Relaxed point defects in HgAlPSe (Pca21)

Each is one defect in a periodic cell, named by the atoms that it adds and removes. Nearby atoms may have rearranged, and its site needn't be the most stable one. Unless it was free, the lattice is the bulk crystal's, which may come from another functional.

One interstitial P atom (Al12Hg12P13Se12, charge -1), relaxed in r2SCAN+rVV10:
49
Lattice="-6.9613 0 6.5969 0 -8.308 6.5969 6.9613 8.308 6.5969" pbc="T T T"
P 0.726 0.604 2.218
Al -0.618 -1.015 3.203
Se 3.007 2.936 3.633
P -4.156 0.734 5.526
P -0.722 -0.81 5.572
P 2.717 0.481 5.678
Se -0.289 -5.249 5.871
Se -0.258 3.033 5.924
Se 3.17 5.358 5.988
Hg 4.147 2.403 6.36
Al -2.874 -0.999 6.481
Hg 0.574 -2.627 6.62
Al 0.6 0.896 6.556
P -2.565 3.873 8.738
P -2.662 -0.793 8.836
P 4.339 -0.564 8.865
P 0.816 0.702 8.905
P 4.233 7.606 8.853
Se 3.874 3.217 9.04
Se -2.886 -5.186 9.245
Se -6.542 -3.084 9.215
Se 0.508 -3.026 9.27
Se 0.496 5.365 9.3
Hg -0.614 2.599 9.434
Al -3.981 -7.251 9.778
Hg -3.944 -2.668 9.846
Al 2.975 1.12 9.767
Hg -0.247 -5.742 9.942
Al -0.533 -0.971 9.852
Al -4.16 0.622 9.908
Hg 3.03 5.753 9.922
Hg 3.001 -2.265 10.002
P 2.825 0.897 12.127
P -0.681 -0.766 12.207
Se -0.351 3.059 12.314
Se -3.86 -3.13 12.454
Se 3.043 5.227 12.564
Al -6.311 -7.366 13.073
Al 4.103 -0.837 13.085
Al 0.645 1.02 13.057
Al -2.819 -1.096 13.167
Hg 4.096 2.719 13.192
Hg 0.376 5.602 13.153
Hg 0.61 -2.6 13.255
Hg -3.063 -5.793 13.374
P 0.82 0.879 15.427
Al -0.478 -0.841 16.393
Hg -0.57 2.682 16.362
P -0.695 -0.728 18.75

One interstitial P atom (Al12Hg12P13Se12, charge -3), loosely relaxed in r2SCAN+rVV10:
49
Lattice="-6.9613 0 6.5969 0 -8.308 6.5969 6.9613 8.308 6.5969" pbc="T T T"
P 0.801 0.691 2.277
Al -0.617 -0.9 3.256
P -4.214 0.755 5.506
P -0.723 -0.585 5.593
P 2.796 0.937 5.562
Se -0.466 3.108 5.666
Se -0.271 -5.238 5.974
Se 2.939 5.32 5.979
Al -2.873 -0.935 6.471
Al 0.671 1.164 6.621
Hg 4.046 2.806 6.628
Hg 0.471 -2.417 6.739
P 1.047 -0.134 8.67
P 0.981 2.187 8.727
P -2.867 -0.821 8.83
P 4.22 7.54 8.831
P 4.276 -0.677 8.931
Se -3.334 3.236 8.996
Se -3.147 -5.201 9.148
Se 0.229 -3.122 9.304
Se 4.152 3.169 9.301
Se -6.643 -3.034 9.38
Se 0.313 5.17 9.462
Hg -0.527 -5.7 9.59
Al 2.835 1.103 9.711
Al -4.029 -7.346 9.754
Al -3.943 1.057 9.805
Hg 2.891 5.671 9.78
Hg -4.086 -2.616 9.947
Hg 2.922 -2.537 9.901
Al -0.76 -0.898 9.891
Hg -1.157 1.785 10.205
P 2.748 0.812 12.087
P -0.724 -0.783 12.247
Se 3.099 5.28 12.493
Se -3.922 -2.927 12.591
Se -0.297 3.147 12.563
Hg -2.959 -5.637 13.034
Al 4.045 -0.927 13.048
Hg 4.044 2.694 13.02
Al -6.345 -7.379 13.126
Al 0.596 0.999 13.075
Al -2.904 -0.806 13.157
Hg 0.477 5.646 13.296
Hg 0.144 -2.766 13.431
P 0.803 0.721 15.43
Al -0.521 -0.95 16.421
Hg -0.337 2.586 16.518
P -0.714 -0.767 18.798

One interstitial P atom (Al12Hg12P13Se12, charge +2, atomic moments summing to 0.6 μB), loosely relaxed in r2SCAN+rVV10:
49
Lattice="-6.9613 0 6.5969 0 -8.308 6.5969 6.9613 8.308 6.5969" pbc="T T T"
P 0.746 0.696 2.289
Al -0.622 -1.02 3.178
P -0.777 -0.967 5.531
P -4.201 0.7 5.526
P 2.839 0.709 5.508
Se -0.356 -5.268 5.922
Se 3.074 5.191 6.041
Al 0.667 0.624 6.328
Se -0.288 2.888 6.259
Al -2.919 -1.027 6.495
Hg 0.483 -2.75 6.683
Hg 3.905 2.564 6.701
P 0.721 2.643 8.324
P 0.863 0.506 8.712
P -2.779 -0.78 8.841
P 4.227 -0.809 8.873
P 4.186 7.537 8.873
Se -3.343 3.123 9.103
Se -3.119 -5.174 9.219
Se -6.535 -3.072 9.219
Se 3.848 3.073 9.298
Se 0.441 5.487 9.295
Hg -0.594 -5.663 9.41
Se 0.418 -3.064 9.351
Al -4.055 -7.326 9.779
Al -0.683 -1.004 9.827
Al -4.054 0.943 9.774
Al 2.964 0.9 9.823
Hg -4.011 -2.578 9.988
Hg 3.029 -2.579 10.062
Hg 3.05 5.718 10.052
Hg -1.007 3.187 10.17
P -0.746 -0.724 12.165
P 2.741 0.747 12.158
Se -3.871 -3.113 12.579
Se -0.438 3.104 12.647
Se 3.016 5.17 12.619
Al -6.34 -7.372 13.114
Hg -3.01 -5.707 13.072
Al -2.871 -1.011 13.116
Al 4.044 -0.965 13.127
Al 0.591 0.989 13.08
Hg 4.031 2.606 13.119
Hg 0.576 -2.456 13.246
Hg 0.461 5.744 13.191
P 0.749 0.854 15.435
Al -0.597 -0.781 16.437
Hg -0.516 2.706 16.422
P -0.774 -0.712 18.791

One interstitial P atom (Al12Hg12P13Se12, charge -2, atomic moments summing to 0.5 μB), loosely relaxed in r2SCAN+rVV10:
49
Lattice="-6.9613 0 6.5969 0 -8.308 6.5969 6.9613 8.308 6.5969" pbc="T T T"
P 0.73 0.682 2.257
Al -0.639 -0.943 3.25
P -4.218 0.765 5.523
P -0.738 -0.625 5.589
P 2.776 0.902 5.56
Se -0.464 3.106 5.688
Se -0.293 -5.23 5.968
Se 2.95 5.298 5.987
Al -2.886 -0.926 6.492
Al 0.638 1.116 6.592
Hg 0.458 -2.465 6.715
Hg 3.995 2.763 6.665
P 1.077 -0.147 8.657
P 1.022 2.169 8.701
P 4.198 7.523 8.847
P -2.813 -0.747 8.864
P 4.289 -0.686 8.923
Se -3.158 -5.188 9.144
Se -3.343 3.172 9.058
Se 0.283 -3.153 9.302
Se 4.143 3.158 9.319
Se -6.574 -3.032 9.354
Se 0.311 5.205 9.385
Hg -0.582 -5.717 9.627
Al 2.861 1.071 9.743
Al -4.026 -7.338 9.767
Al -4.081 1.023 9.799
Hg 2.891 5.654 9.827
Hg 2.973 -2.538 9.933
Al -0.694 -0.969 9.871
Hg -4.015 -2.578 9.976
Hg -1.049 2.084 10.083
P 2.738 0.807 12.106
P -0.748 -0.729 12.218
Se 3.073 5.283 12.535
Se -3.921 -2.963 12.609
Se -0.36 3.132 12.574
Hg -2.947 -5.64 13.045
Hg 4.044 2.687 13.025
Al -6.365 -7.372 13.104
Al 4.035 -0.931 13.068
Al 0.594 1.013 13.09
Al -2.918 -0.834 13.156
Hg 0.226 -2.71 13.346
Hg 0.457 5.661 13.28
P 0.805 0.744 15.44
Al -0.515 -0.932 16.416
Hg -0.326 2.624 16.504
P -0.737 -0.767 18.788

One interstitial Hg atom (Al12Hg13P12Se12, charge +2), loosely relaxed in r2SCAN+rVV10:
49
Lattice="-6.9613 0 6.5969 0 -8.308 6.5969 6.9613 8.308 6.5969" pbc="T T T"
P 0.737 0.721 2.296
Al -0.613 -0.984 3.249
P -0.769 -0.862 5.615
P 2.743 0.64 5.59
P -4.204 0.676 5.563
Se -0.364 2.895 5.704
Se -0.333 -5.235 5.898
Se 3.247 5.156 6.002
Al -2.923 -1.048 6.541
Al 0.576 0.82 6.503
Hg 0.497 -2.676 6.664
Hg 4.004 2.403 6.708
Hg 0.092 4.173 7.78
P -2.83 -0.839 8.892
P 4.178 -0.83 8.915
P 0.713 0.684 8.869
P 4.195 7.525 8.904
Se -3.206 -5.225 9.166
Se -3.019 2.978 9.218
Se -6.58 -3.081 9.305
Se 0.4 -3.102 9.335
Se 3.796 3.038 9.275
Hg -0.676 -5.674 9.368
Al -4.076 -7.367 9.819
Hg 3.104 -2.831 9.848
Al -0.67 -0.999 9.772
Al -4.08 0.912 9.84
Al 2.858 0.892 9.841
Se 0.383 5.284 9.926
Hg -4 -2.671 10.036
Hg 3.127 5.678 10.071
Hg -0.558 2.326 10.191
P -0.835 -0.622 12.145
P 2.717 0.729 12.195
Hg 0.978 -2.131 12.478
Se -3.879 -3.195 12.643
Se -0.444 3.113 12.67
Se 3.034 5.144 12.656
Al -6.326 -7.335 13.13
Hg -2.955 -5.788 13.142
Hg 4.089 2.581 13.055
Al -2.926 -1.076 13.167
Al 4.092 -0.943 13.152
Al 0.575 1.024 13.167
Hg 0.496 5.79 13.312
P 0.722 0.744 15.491
Hg -0.552 2.635 16.407
Al -0.645 -0.868 16.469
P -0.742 -0.689 18.831

One interstitial Hg atom (Al12Hg13P12Se12, charge +1, atomic moments summing to 0.6 μB), relaxed in r2SCAN+rVV10:
49
Lattice="-6.9613 0 6.5969 0 -8.308 6.5969 6.9613 8.308 6.5969" pbc="T T T"
P 0.774 0.673 2.283
Al -0.601 -1.019 3.234
P -0.745 -0.849 5.596
P -4.199 0.704 5.56
P 2.766 0.659 5.58
Se -0.345 2.897 5.641
Se -0.322 -5.218 5.864
Se 3.284 5.167 5.949
Al -2.901 -1.014 6.53
Al 0.586 0.859 6.46
Hg 0.457 -2.687 6.679
Hg 4.012 2.437 6.696
Hg -0.097 4.362 7.86
P 0.73 0.693 8.833
P -2.798 -0.832 8.884
P 4.208 -0.841 8.902
P 4.187 7.498 8.918
Se -3.212 -5.242 9.136
Se -3.01 2.989 9.189
Se -6.58 -3.118 9.281
Se 0.373 -3.142 9.32
Se 3.785 3.043 9.276
Hg -0.726 -5.834 9.525
Al -0.625 -1.008 9.744
Al -4.084 -7.377 9.812
Hg 3.032 -2.802 9.813
Al -4.047 0.918 9.83
Al 2.872 0.88 9.817
Hg -4.011 -2.66 10.006
Hg 3.013 5.694 10.06
Hg -0.539 2.33 10.175
Se 0.35 5.279 10.213
P -0.818 -0.636 12.097
P 2.717 0.724 12.18
P 6.197 -0.607 12.294
Se -3.886 -3.172 12.623
Hg 0.934 -2.217 12.562
Se -0.416 3.077 12.701
Se 3.081 5.165 12.685
Hg 4.108 2.564 13.038
Hg -2.884 -5.759 13.076
Al -2.898 -1.065 13.142
Al -6.31 -7.289 13.151
Al 4.071 -0.943 13.164
Al 0.573 0.975 13.156
Hg 0.54 5.853 13.286
P 0.72 0.682 15.484
Hg -0.563 2.591 16.373
Al -0.641 -0.891 16.539

One interstitial Al atom (Al13Hg12P12Se12, charge +3), loosely relaxed in r2SCAN+rVV10:
49
Lattice="-6.9613 0 6.5969 0 -8.308 6.5969 6.9613 8.308 6.5969" pbc="T T T"
P 0.733 0.575 2.306
Al -0.669 -1.039 3.256
P -0.843 -0.543 5.573
P -4.243 0.607 5.57
P 2.787 0.744 5.57
Se -0.261 3.178 5.811
Se 3.063 5.139 6.099
Se -0.069 -5.247 6.153
Hg -2.621 2.314 6.189
Al 0.646 1.074 6.493
Hg 0.554 -2.175 6.579
Al -2.915 -1.039 6.583
Hg 4.045 2.562 6.641
Al 1.763 -4.483 7.585
P 0.752 0.753 8.843
P -2.739 -0.828 8.933
P 4.206 -0.827 8.899
Se -3.379 3.04 8.922
P 4.164 7.452 8.913
Se -3.103 -5.263 9.324
Se 0.492 -3.117 9.257
Se 3.902 3.053 9.298
Se 0.392 5.221 9.288
Se -6.648 -3.161 9.363
Hg -4.129 -2.662 9.742
Al -4.077 -7.433 9.823
Hg -0.576 -5.858 9.772
Al -0.565 -0.949 9.811
Al -4.093 0.887 9.813
Al 2.928 0.922 9.823
Hg -0.132 2.698 9.985
Hg 2.974 5.62 10.023
Hg 3.168 -2.626 10.183
P -0.723 -0.795 12.168
P 2.8 0.709 12.182
Se -3.929 -3.12 12.574
Se -0.363 3.039 12.57
Se 3.08 5.154 12.644
Al -2.872 -0.972 13.142
Al 0.622 0.91 13.118
Al -6.368 -7.508 13.154
Al 4.064 -1.031 13.163
Hg 0.502 -2.571 13.292
Hg 3.852 2.618 13.297
Hg 0.464 5.613 13.282
P 0.743 0.667 15.482
Hg -0.511 2.553 16.364
Al -0.611 -0.997 16.461
P -0.755 -0.849 18.814

One interstitial Al atom (Al13Hg12P12Se12, charge +2, atomic moments summing to 0.5 μB), loosely relaxed in r2SCAN+rVV10:
49
Lattice="-6.9613 0 6.5969 0 -8.308 6.5969 6.9613 8.308 6.5969" pbc="T T T"
P 0.75 0.692 2.306
Al -0.634 -0.976 3.23
P -0.838 -0.607 5.57
P -4.251 0.667 5.586
P 2.78 0.691 5.575
Se -0.212 3.152 5.888
Se -0.286 -5.216 5.995
Se 3.078 5.154 6.116
Hg -2.59 2.322 6.247
Hg 0.477 -2.368 6.493
Al 0.642 0.994 6.51
Al -2.94 -1.034 6.567
Hg 4.066 2.522 6.598
Al 1.856 -4.656 7.667
P -2.739 -0.851 8.928
P 4.204 -0.811 8.907
P 0.736 0.726 8.858
P 4.175 7.49 8.912
Se -3.121 3.028 9.102
Se 0.516 -3.15 9.222
Se 3.851 3.051 9.241
Se -3.112 -5.275 9.251
Se -6.648 -3.114 9.339
Se 0.419 5.241 9.332
Al -4.097 -7.407 9.821
Hg -4.091 -2.715 9.762
Al -0.556 -0.996 9.805
Al -4.046 0.9 9.826
Al 2.893 0.927 9.828
Hg -0.603 -5.79 9.854
Hg -0.337 2.67 9.912
Hg 3.023 5.632 10.022
Hg 3.185 -2.616 10.199
P -0.737 -0.816 12.167
P 2.758 0.716 12.186
Se -0.365 3.059 12.547
Se -3.924 -3.185 12.613
Se 3.047 5.16 12.641
Al 0.589 0.927 13.11
Al -6.385 -7.38 13.155
Al -2.883 -1.021 13.151
Al 4.063 -0.996 13.158
Hg 4.007 2.598 13.156
Hg 0.531 -2.535 13.349
Hg 0.449 5.666 13.272
P 0.721 0.715 15.474
Hg -0.57 2.569 16.415
Al -0.6 -0.971 16.457
P -0.75 -0.775 18.816

Se in place of one Hg atom (Al12Hg11P12Se13, charge +2), relaxed in r2SCAN+rVV10:
48
Lattice="-6.9613 0 6.5969 0 -8.308 6.5969 6.9613 8.308 6.5969" pbc="T T T"
P 0.771 0.689 2.266
Al -0.586 -0.975 3.25
P -0.734 -0.861 5.622
P -4.188 0.743 5.591
P 2.799 0.695 5.564
Se -0.336 -5.275 5.918
Se -0.377 2.877 5.878
Se 2.997 5.393 5.983
Al 0.631 0.814 6.537
Al -2.888 -0.971 6.565
Hg 3.983 2.537 6.647
Hg 0.435 -2.73 6.697
P -2.727 -0.786 8.943
P 4.198 -0.709 8.912
P 0.767 0.691 8.904
P 4.218 7.606 8.885
Se 0.397 5.364 8.972
Se 3.838 3.163 9.205
Se -3.087 -5.159 9.259
Se -6.557 -3.075 9.297
Se -3.118 3.128 9.261
Se 0.356 -3.152 9.37
Al -4.044 -7.284 9.843
Hg -0.603 -5.832 9.791
Hg 2.882 -2.578 9.78
Al -4.046 0.962 9.809
Al 2.901 1.038 9.832
Hg -0.644 2.465 9.792
Al -0.559 -1.016 9.863
Hg -4.001 -2.592 10.026
Hg 3.136 5.744 10.038
P 2.774 0.913 12.179
P -0.611 -0.759 12.305
Se -0.468 3.11 12.415
Se -3.882 -3.103 12.645
Se 2.984 5.253 12.597
Al -6.349 -7.396 13.104
Se 0.551 -2.714 13.141
Al 4.063 -0.791 13.12
Al 0.65 1.111 13.149
Hg -2.96 -5.686 13.183
Al -2.876 -1.01 13.168
Hg 4.064 2.749 13.198
Hg 0.386 5.67 13.301
P 0.757 0.867 15.484
Al -0.588 -0.837 16.356
Hg -0.559 2.688 16.456
P -0.744 -0.8 18.727

Se in place of one Al atom (Al11Hg12P12Se13, charge +3), loosely relaxed in r2SCAN+rVV10:
48
Lattice="-6.9613 0 6.5969 0 -8.308 6.5969 6.9613 8.308 6.5969" pbc="T T T"
P 0.749 0.725 2.367
Al -0.662 -1.052 3.235
P 2.724 0.754 5.53
P -0.798 -0.666 5.576
P -4.064 0.758 5.61
Se -0.236 -5.339 5.841
Se -0.384 3.119 5.849
Se 3.087 5.257 5.989
Al 0.579 1.024 6.513
Hg 4.003 2.644 6.471
Al -2.884 -1.08 6.608
Hg 0.486 -2.427 6.748
P -2.734 -0.817 8.923
P 4.214 -0.742 8.906
P 0.744 0.724 8.855
P 4.171 7.538 8.915
Se 3.795 3.134 9.147
Se -3.078 -5.18 9.238
Se -3.094 3.135 9.217
Se 0.411 -3.088 9.288
Se 0.362 5.221 9.317
Se -6.553 -3.118 9.399
Al -4.06 -7.295 9.78
Hg -0.555 -5.671 9.801
Al -3.936 0.992 9.786
Al 2.898 0.994 9.79
Hg -0.546 2.581 9.768
Al -0.569 -0.974 9.857
Hg 2.913 5.685 9.932
Hg 2.965 -2.563 9.973
Hg -3.97 -2.597 10.053
P -0.718 -0.736 12.21
P 2.803 0.8 12.155
Se -0.386 3.057 12.451
Se -3.955 -3.054 12.648
Se 3.086 5.175 12.564
Se -6.347 -7.468 13.128
Al -2.883 -0.942 13.133
Al 0.633 0.979 13.107
Hg -2.91 -5.583 13.183
Al 4.02 -0.931 13.163
Hg 4.047 2.645 13.182
Hg 0.487 -2.591 13.278
Hg 0.509 5.455 13.356
P 0.758 0.768 15.479
Hg -0.693 2.571 16.234
Al -0.566 -0.95 16.363
P -0.673 -0.933 18.839

Se in place of one Al atom (Al11Hg12P12Se13, charge +1), relaxed in r2SCAN+rVV10:
48
Lattice="-6.9613 0 6.5969 0 -8.308 6.5969 6.9613 8.308 6.5969" pbc="T T T"
P 0.773 0.66 2.37
Al -0.663 -1.023 3.259
P -0.809 -0.646 5.597
P -4.1 0.731 5.615
P 2.745 0.739 5.572
Se -0.414 -4.897 5.704
Se -0.368 3.102 5.85
Se 3.087 5.247 5.991
Al 0.592 1.012 6.524
Hg 4.031 2.625 6.484
Hg 0.415 -2.512 6.646
Al -2.891 -1.053 6.598
P -2.747 -0.845 8.934
P 4.216 -0.758 8.92
P 0.738 0.727 8.871
P 4.168 7.536 8.91
Se 3.795 3.109 9.148
Se -3.077 -5.22 9.203
Se -3.093 3.079 9.237
Se -6.556 -3.074 9.331
Se 0.414 -3.077 9.261
Se 0.372 5.226 9.294
Al -4.074 -7.314 9.804
Hg -0.51 -5.686 9.762
Al -0.575 -0.985 9.848
Al -3.974 0.938 9.823
Al 2.895 0.977 9.81
Hg -0.526 2.585 9.84
Hg 2.943 5.664 9.945
Hg 2.966 -2.605 9.963
Hg -3.955 -2.673 10.056
P -0.71 -0.753 12.209
P 2.802 0.799 12.177
Se -0.359 3.047 12.499
Se 3.058 5.197 12.573
Se -3.923 -3.058 12.673
Se -6.389 -7.39 13.144
Al -2.868 -0.953 13.146
Al 4.048 -0.94 13.149
Al 0.633 0.959 13.12
Hg 4.165 2.645 13.083
Hg -2.923 -5.619 13.177
Hg 0.48 -2.64 13.246
Hg 0.534 5.556 13.336
P 0.732 0.775 15.493
Hg -0.645 2.616 16.329
Al -0.567 -0.958 16.403
P -0.694 -0.933 18.826

Se in place of one Al atom (Al11Hg12P12Se13, charge +2, atomic moments summing to 0.6 μB), relaxed in r2SCAN+rVV10:
48
Lattice="-6.9613 0 6.5969 0 -8.308 6.5969 6.9613 8.308 6.5969" pbc="T T T"
P 0.759 0.692 2.361
Al -0.669 -1.036 3.247
P -0.795 -0.67 5.589
P -4.103 0.748 5.624
P 2.736 0.738 5.553
Se -0.358 -5.022 5.717
Se -0.373 3.099 5.854
Se 3.098 5.257 5.997
Al 0.59 1.006 6.523
Hg 4.016 2.632 6.467
Al -2.888 -1.061 6.6
Hg 0.437 -2.508 6.691
P -2.746 -0.841 8.929
P 4.215 -0.753 8.92
P 0.739 0.722 8.867
P 4.161 7.54 8.922
Se 3.789 3.117 9.14
Se -3.08 -5.208 9.205
Se -3.094 3.099 9.234
Se 0.414 -3.083 9.281
Se 0.36 5.224 9.305
Se -6.556 -3.091 9.365
Al -4.078 -7.301 9.796
Hg -0.532 -5.668 9.784
Al -3.955 0.956 9.808
Al 2.894 0.982 9.804
Hg -0.531 2.584 9.809
Al -0.576 -0.981 9.853
Hg 2.923 5.666 9.931
Hg 2.967 -2.592 9.971
Hg -3.945 -2.657 10.063
P -0.711 -0.745 12.211
P 2.807 0.803 12.17
Se -0.372 3.054 12.476
Se 3.069 5.192 12.564
Se -3.93 -3.058 12.668
Al -2.87 -0.95 13.145
Al 0.635 0.97 13.113
Hg 4.13 2.656 13.099
Se -6.365 -7.417 13.153
Hg -2.915 -5.6 13.186
Al 4.04 -0.928 13.164
Hg 0.484 -2.621 13.258
Hg 0.531 5.5 13.348
P 0.739 0.77 15.483
Hg -0.673 2.596 16.267
Al -0.567 -0.953 16.391
P -0.665 -0.919 18.849

P in place of one Hg atom (Al12Hg11P13Se12, charge +3), loosely relaxed in r2SCAN+rVV10:
48
Lattice="-6.9613 0 6.5969 0 -8.308 6.5969 6.9613 8.308 6.5969" pbc="T T T"
P 0.806 0.719 2.249
Al -0.584 -0.908 3.237
P -0.741 -0.536 5.589
P 2.845 0.735 5.592
P -4.187 0.779 5.586
Se -0.338 -5.248 5.943
Se -0.299 3.398 5.883
Se 2.734 5.297 5.978
Hg 0.448 -2.46 6.57
Al -2.859 -0.889 6.587
Al 0.717 1.054 6.585
Hg 4.121 2.512 6.684
P 4.211 -0.749 8.926
P 0.779 0.699 8.926
Se 0.43 5.254 8.89
P 4.214 7.577 8.868
P -2.701 -0.731 8.966
Se 0.323 -3.171 9.159
Se 3.87 3.139 9.233
Se -3.163 -5.146 9.271
Se -3.055 3.178 9.325
Se -6.612 -3.072 9.377
Hg -0.703 -5.805 9.457
Hg 2.786 -2.565 9.713
Al -4.049 -7.317 9.828
Al -0.536 -1.077 9.844
Al -4.018 1.02 9.84
Al 2.924 1.015 9.846
Hg -4.075 -2.515 9.915
Hg -0.595 2.46 9.88
Hg 3.213 5.713 10.081
P 2.792 0.846 12.191
P -0.525 -1.13 12.341
Se -0.35 2.968 12.493
Se -3.96 -3.049 12.566
Se 3.061 5.293 12.644
Al -6.389 -7.42 13.06
Al 4.018 -0.901 13.115
P 0.554 -2.926 13.226
Al -2.858 -1.044 13.181
Al 0.674 0.891 13.174
Hg 4.046 2.721 13.174
Hg -3.27 -5.561 13.305
Hg 0.453 5.653 13.382
P 0.746 0.768 15.517
Al -0.577 -0.959 16.37
Hg -0.556 2.583 16.516
P -0.758 -0.915 18.745

P in place of one Hg atom (Al12Hg11P13Se12, charge +1), loosely relaxed in r2SCAN+rVV10:
48
Lattice="-6.9613 0 6.5969 0 -8.308 6.5969 6.9613 8.308 6.5969" pbc="T T T"
P 0.751 0.681 2.276
Al -0.589 -1.006 3.247
P -0.726 -0.96 5.618
P -4.182 0.734 5.602
P 2.8 0.656 5.557
Se -0.323 -5.293 5.927
Se -0.275 2.83 6.015
Al 0.623 0.716 6.534
Al -2.885 -1.002 6.555
Hg 3.96 2.539 6.601
Hg 0.487 -2.788 6.717
Se 0.38 5.425 8.799
P -2.713 -0.804 8.939
P 4.193 -0.7 8.921
P 0.773 0.671 8.913
P 4.214 7.601 8.884
Se 3.838 3.177 9.167
Se -3.014 -5.182 9.298
Se -6.522 -3.076 9.266
Se -3.153 3.118 9.261
Se 0.355 -3.148 9.389
Hg -0.66 2.484 9.697
Al -4.053 0.932 9.801
Al 2.904 1.058 9.832
Al -4.039 -7.284 9.85
Hg 2.873 -2.539 9.867
Al -0.555 -1.009 9.913
Hg -0.504 -5.842 9.995
Hg -3.951 -2.633 10.04
Hg 3.019 5.745 9.959
P 2.783 0.977 12.185
P -0.548 -0.729 12.349
Se -0.496 3.14 12.369
Se 2.767 -2.822 12.634
Se 2.954 5.255 12.553
Se -3.817 -3.113 12.665
Al -6.359 -7.421 13.11
P 0.453 -2.621 13.054
Al 4.015 -0.781 13.113
Al 0.647 1.171 13.143
Hg -2.867 -5.731 13.166
Al -2.821 -1 13.168
Hg 4.071 2.795 13.237
Hg 0.342 5.654 13.258
P 0.76 0.901 15.485
Al -0.574 -0.84 16.328
Hg -0.557 2.724 16.455
P -0.775 -0.791 18.714

P in place of one Hg atom (Al12Hg11P13Se12, charge +2, atomic moments summing to 0.6 μB), loosely relaxed in r2SCAN+rVV10:
48
Lattice="-6.9613 0 6.5969 0 -8.308 6.5969 6.9613 8.308 6.5969" pbc="T T T"
P 0.775 0.698 2.268
Al -0.591 -0.958 3.245
P -0.732 -0.764 5.613
P 2.823 0.696 5.573
P -4.178 0.763 5.599
Se -0.331 -5.262 5.933
Se -0.329 3.006 5.869
Se 2.752 5.395 6.015
Hg 0.445 -2.658 6.643
Al -2.88 -0.951 6.573
Al 0.665 0.887 6.554
Hg 4.036 2.528 6.642
P 4.194 -0.724 8.924
P 0.768 0.694 8.918
Se 0.401 5.358 8.854
P 4.21 7.587 8.879
P -2.712 -0.776 8.954
Se 3.85 3.156 9.201
Se -3.096 -5.167 9.271
Se 0.344 -3.15 9.291
Se -6.563 -3.069 9.317
Se -3.111 3.139 9.271
Hg -0.597 -5.797 9.737
Al -4.047 -7.301 9.844
Hg 2.849 -2.575 9.789
Al -4.038 0.97 9.817
Al 2.906 1.035 9.839
Hg -0.643 2.476 9.79
Al -0.547 -1.034 9.883
Hg -4.002 -2.587 10.002
Hg 3.13 5.72 10.03
P 2.78 0.912 12.187
P -0.542 -0.91 12.353
Se -0.429 3.07 12.429
Se -3.891 -3.095 12.631
Se 3.003 5.266 12.603
Al -6.364 -7.405 13.095
Al 4.014 -0.835 13.116
Hg -2.95 -5.65 13.183
P 0.517 -2.745 13.167
Al -2.849 -1.025 13.174
Al 0.656 1.048 13.162
Hg 4.067 2.749 13.201
Hg 0.398 5.658 13.314
P 0.748 0.845 15.503
Al -0.586 -0.88 16.357
Hg -0.552 2.675 16.478
P -0.766 -0.835 18.738

Hg in place of one Se atom (Al12Hg13P12Se11, charge -2), relaxed in r2SCAN+rVV10:
48
Lattice="-6.9613 0 6.5969 0 -8.308 6.5969 6.9613 8.308 6.5969" pbc="T T T"
P 0.924 0.444 2.164
Al -0.596 -0.986 3.162
P -0.861 -0.362 5.401
P -4.223 0.766 5.566
P 2.77 0.791 5.575
Se -0.347 -5.31 5.929
Se 3.048 5.195 5.994
Se -3.826 -3.047 6.08
Se -0.445 3.188 6.112
Hg 0.321 -2.308 6.507
Al 0.606 1.094 6.515
Al -2.848 -0.887 6.55
Hg 4.062 2.664 6.555
Hg -0.119 -3.536 8.822
P -2.541 -0.832 8.935
P 4.116 -0.85 8.914
P 0.726 0.906 8.877
P 4.184 7.495 8.865
Se -3.114 -5.328 9.219
Se 3.926 3.106 9.239
Se -6.538 -3.121 9.326
Se -3.329 3.131 9.263
Se 0.407 5.244 9.39
Hg -0.761 2.694 9.692
Al -4.095 -7.4 9.809
Al -3.969 0.878 9.797
Al 2.926 0.994 9.777
Hg -3.853 -2.734 9.864
Al -0.31 -0.955 9.876
Hg -0.196 -5.888 9.982
Hg 3.013 5.667 10.045
Hg 2.085 -2.13 10.112
P 2.756 0.734 12.148
P -0.746 -0.772 12.23
Se -3.962 -3.009 12.539
Se -0.329 3.032 12.46
Al -6.377 -7.431 13.085
Al 4.03 -1.022 13.109
Al 0.598 0.934 13.125
Hg -3.073 -5.587 13.172
Al -2.911 -0.941 13.163
Hg 4.065 2.543 13.196
Hg 0.477 -2.612 13.348
Hg 0.468 5.615 13.252
P 0.708 0.666 15.477
Al -0.69 -0.997 16.428
Hg -0.461 2.583 16.477
P -0.765 -0.833 18.798

Hg in place of one Se atom (Al12Hg13P12Se11, charge -4), relaxed in r2SCAN+rVV10:
48
Lattice="-6.9613 0 6.5969 0 -8.308 6.5969 6.9613 8.308 6.5969" pbc="T T T"
P 1 0.278 2.01
Al -0.607 -0.868 3.214
P -0.674 -0.739 5.518
P 2.78 0.798 5.499
P -4.162 0.85 5.493
Se -0.321 -5.274 5.867
Se -3.801 -2.998 6.016
Se 3.108 5.17 6.125
Se -0.387 3.1 6.335
Al -2.792 -0.827 6.478
Al 0.598 0.938 6.467
Hg 4.147 2.61 6.495
Hg 0.163 -2.751 7.475
P 4.157 -0.932 8.825
P 0.747 0.671 8.844
P -2.584 -0.709 8.868
P 4.199 7.566 8.851
Se -3.238 -5.231 8.999
Se -6.675 -3.093 9.245
Se 3.85 3.019 9.211
Se -3.183 3.207 9.258
Hg 0.649 -5.272 9.398
Se 0.425 5.253 9.403
Hg -0.655 2.541 9.575
Al -4.072 -7.3 9.734
Al 2.926 0.849 9.716
Al -4.006 0.981 9.718
Hg -4.066 -2.493 9.779
Al -0.382 -1.247 9.774
Hg 3.02 5.71 9.979
Hg 2.043 -2.309 10.109
Hg -1.237 -3.613 10.606
P 2.743 0.665 12.092
P -0.722 -0.737 12.167
Se -0.267 3.088 12.411
Se -4.145 -2.943 12.495
Al -6.338 -7.403 13.019
Hg 4.125 2.469 13.042
Hg -3.097 -5.416 13.071
Al -2.901 -0.956 13.081
Al 4.066 -1.021 13.096
Al 0.591 0.977 13.082
Hg 0.577 5.783 13.233
Hg 0.53 -2.518 13.369
P 0.717 0.706 15.441
Al -0.677 -0.971 16.352
Hg -0.477 2.654 16.371
P -0.767 -0.771 18.716
